Relaxed surfaces of Ge3Br2I4 (C2/m)

Miller indices refer to the conventional cell with roughly a = 7.2 Å, b = 12.5 Å, c = 6.8 Å, beta = 90.3°. A slab's termination, or an adsorbate's site, needn't be the most stable one. Unless it was free, the lattice is the bulk crystal's, which may come from another functional.

A (010) slab (16 Br, 24 Ge and 32 I atoms), relaxed in r2SCAN+D4:
72
Lattice="6.9091 0 0 0.3068 14.405 0 0 0 39.2447" pbc="T T F"
Br 5.534 4.861 7.166
Ge 6.977 6.987 7.227
Br 1.934 9.712 7.209
I 5.23 1.219 9.046
I 1.93 6.004 8.972
I 5.389 8.302 9.032
Ge 0.604 10.759 8.96
I 2.064 13.225 9.049
Ge 6.85 3.583 9.231
Ge 0.31 14.371 10.938
I 5.275 4.77 11.174
I 2.006 9.657 11.16
I 1.876 2.391 11.255
I 5.352 12.148 11.313
Ge 0.185 7.25 11.432
Br 5.514 8.313 13.18
Br 1.76 6.143 13.34
Ge 7.106 11.057 13.279
Br 5.447 1.358 13.421
Ge 0.134 3.386 13.39
Br 1.809 13.087 13.407
I 1.888 2.301 15.407
Ge 0.223 7.185 15.391
Ge 0.043 0.034 15.475
I 5.266 4.815 15.481
I 1.978 9.605 15.473
I 5.386 12.029 15.46
I 1.905 6.011 17.457
I 5.324 8.458 17.5
Ge 0.264 10.761 17.458
I 2.064 13.197 17.547
I 5.158 1.224 17.552
Ge 6.865 3.662 17.624
Br 5.431 4.783 19.51
Ge 0.212 7.316 19.568
Br 1.756 9.472 19.582
Br 1.631 2.42 19.735
Br 5.613 12.135 19.663
Ge 7.157 14.292 19.677
Ge 0.197 3.54 21.621
I 1.905 5.979 21.693
I 5.305 8.41 21.697
I 2.045 13.149 21.744
I 5.157 1.192 21.788
Ge 7.105 10.847 21.786
I 1.796 2.387 23.763
I 5.174 4.901 23.837
Ge 7.019 7.168 23.77
I 1.983 9.579 23.784
I 5.392 12.003 23.772
Ge 6.839 0.017 23.854
Br 1.616 5.844 25.823
Br 5.56 8.521 25.838
Br 5.302 1.059 25.905
Ge 6.929 3.816 25.855
Ge 0.263 10.55 25.966
Br 1.855 13.294 26.064
Ge 7.184 14.357 27.813
I 2.017 9.459 27.932
I 5.187 4.812 27.99
I 1.788 2.433 28.071
I 5.363 11.95 28.085
Ge 7.059 7.236 28.307
Ge 0.213 3.62 30.014
I 1.833 5.984 30.199
I 5.305 8.382 30.196
I 1.98 13.306 30.213
I 5.132 1.198 30.273
Ge 6.766 10.849 30.285
Ge 0.086 0.215 32.017
Br 5.435 11.896 32.036
Br 1.529 2.342 32.079

A (023) slab (10 Br, 15 Ge and 20 I atoms), relaxed in r2SCAN+D4 with the first 21 atoms held:
45
Lattice="7.2041 0 0 3.455 19.9571 0 0 0 27.4707" pbc="T T F"
Ge 7.351 5.391 11.457
Br 4.978 9.854 11.46
I 2.563 0.883 11.69
I 8.537 11.901 11.963
Br 6.123 2.931 12.193
Ge 3.749 7.393 12.196
I 4.935 13.825 12.673
Ge 7.351 9.32 12.907
I 2.563 4.815 13.14
Ge 3.749 11.247 13.617
Br 8.58 15.709 13.621
I 6.165 6.739 13.85
I 4.935 17.757 14.123
Br 2.521 8.786 14.353
Ge 7.351 13.249 14.356
I 8.537 19.681 14.833
Ge 3.749 15.175 15.067
I 6.165 10.67 15.301
Br 1.523 1.607 15.781
Ge 7.351 17.102 15.778
I 2.563 12.594 16.01
Br 8.478 17.923 7.243
I 4.623 19.909 7.634
I 4.979 2.204 8.337
Ge 3.357 17.617 8.563
Br 1.325 3.886 9.263
Ge 7.067 19.136 9.485
I 4.932 6.082 9.815
Ge 7.258 1.638 9.994
Br 6.082 17.06 10.293
I 8.532 7.942 10.494
Ge 3.76 3.394 10.714
I 9.632 18.726 10.949
I 5.075 3.818 16.433
Br 6.132 14.666 16.5
Ge 3.826 19.265 16.47
I 1.495 5.695 17.151
Ge 4.022 0.943 17.265
I 9.758 16.51 17.435
Ge 7.58 3.372 18.078
I 6.192 18.496 18.208
Br 6.21 0.47 18.65
Ge 4.004 4.895 18.73
I 2.858 2.603 19.72
I 6.399 4.468 20.379

A (023) slab (16 Br, 24 Ge and 32 I atoms), relaxed in r2SCAN+D4:
72
Lattice="7.2041 0 0 3.455 19.9571 0 0 0 34.1893" pbc="T T F"
I 1.338 7.684 7.103
Br 4.896 9.295 7.927
I 8.512 11.905 8.528
Ge 3.731 7.257 8.858
I 4.909 13.7 9.163
Ge 7.347 8.799 9.343
Ge 3.739 11.367 10.198
Br 8.659 15.758 10.231
I 6.235 6.563 10.462
I 4.892 17.768 10.703
Br 2.63 8.38 10.828
Ge 7.339 13.023 10.842
I 8.573 19.784 11.454
Ge 3.626 15.315 11.612
I 6.169 10.666 11.864
Br 1.476 1.543 12.385
I 2.587 12.48 12.499
Ge 7.293 16.937 12.507
I 5.048 3.69 12.958
Ge 3.739 19.222 13.052
Br 6.193 14.709 13.207
I 1.481 5.515 13.619
Ge 3.961 0.988 13.857
I 9.746 16.41 14.033
Ge 7.5 3.058 14.639
Br 5.044 7.526 14.568
I 6.186 18.434 14.804
I 8.71 9.457 15.026
Br 6.226 0.496 15.296
Ge 3.868 4.945 15.281
I 5.063 11.448 15.769
Ge 7.554 6.972 16.092
I 2.688 2.439 16.278
Ge 3.894 8.839 16.593
Br 8.805 13.279 16.701
I 6.313 4.33 16.971
I 5.081 15.384 17.219
Br 2.589 6.435 17.488
Ge 7.501 10.875 17.596
I 8.707 17.275 17.911
Ge 3.841 12.742 18.097
I 6.332 8.266 18.42
Ge 7.526 14.768 18.908
Br 5.169 19.218 18.893
I 2.684 10.256 19.163
I 5.208 1.28 19.385
Br 6.351 12.188 19.621
Ge 3.895 16.656 19.551
I 1.648 3.304 20.156
Ge 7.434 18.726 20.332
I 2.709 14.199 20.571
Br 5.202 5.004 20.982
Ge 0.451 0.492 21.137
I 6.347 16.024 21.231
Ge 4.101 2.777 21.682
I 1.604 7.234 21.69
Br 9.918 18.171 21.805
I 5.226 9.048 22.325
Ge 7.769 4.399 22.578
I 6.276 19.887 22.736
Ge 4.056 6.691 23.347
Br 8.765 11.334 23.361
I 6.503 1.946 23.486
I 5.16 13.151 23.728
Br 2.736 3.956 23.958
Ge 7.655 8.347 23.991
Ge 4.047 10.915 24.846
I 6.486 6.014 25.026
Ge 7.664 12.457 25.332
I 2.882 7.809 25.661
Br 6.499 10.419 26.262
I 2.852 12.03 27.086

A (101) slab (10 Br, 15 Ge and 20 I atoms), relaxed in r2SCAN+D4:
45
Lattice="9.875 0 0 0 12.4824 0 0 0 25.2413" pbc="T T F"
I 2.587 2.083 7.111
I 2.587 10.399 7.111
Br 2.528 6.241 7.398
Ge 4.668 0 7.656
Ge 4.964 4.189 7.727
Ge 4.964 8.294 7.727
I 6.816 2.162 7.9
I 6.816 10.32 7.9
Br 6.667 6.241 8.096
I 0.024 4.119 9.625
I 0.024 8.363 9.625
Br 0.149 0 9.827
Ge 2.093 6.241 9.848
Ge 2.042 2.076 9.987
Ge 2.042 10.406 9.987
Br 4.209 0 10.15
I 4.278 4.124 10.419
I 4.278 8.358 10.419
I 7.334 2.09 12.243
I 7.334 10.392 12.243
Br 7.584 6.241 12.251
Ge 9.453 0 12.621
Ge 9.453 4.269 12.621
Ge 9.453 8.213 12.621
I 1.697 2.09 12.998
Br 1.447 6.241 12.99
I 1.697 10.392 12.998
I 4.754 4.124 14.822
I 4.754 8.358 14.822
Br 4.823 0 15.091
Ge 6.99 2.076 15.255
Ge 6.99 10.406 15.255
Br 8.883 0 15.414
Ge 6.939 6.241 15.393
I 9.007 4.119 15.617
I 9.007 8.363 15.617
Br 2.364 6.241 17.146
I 2.215 2.162 17.342
I 2.215 10.32 17.342
Ge 4.068 4.189 17.515
Ge 4.068 8.294 17.515
Ge 4.363 0 17.585
Br 6.504 6.241 17.843
I 6.445 2.083 18.13
I 6.445 10.399 18.13
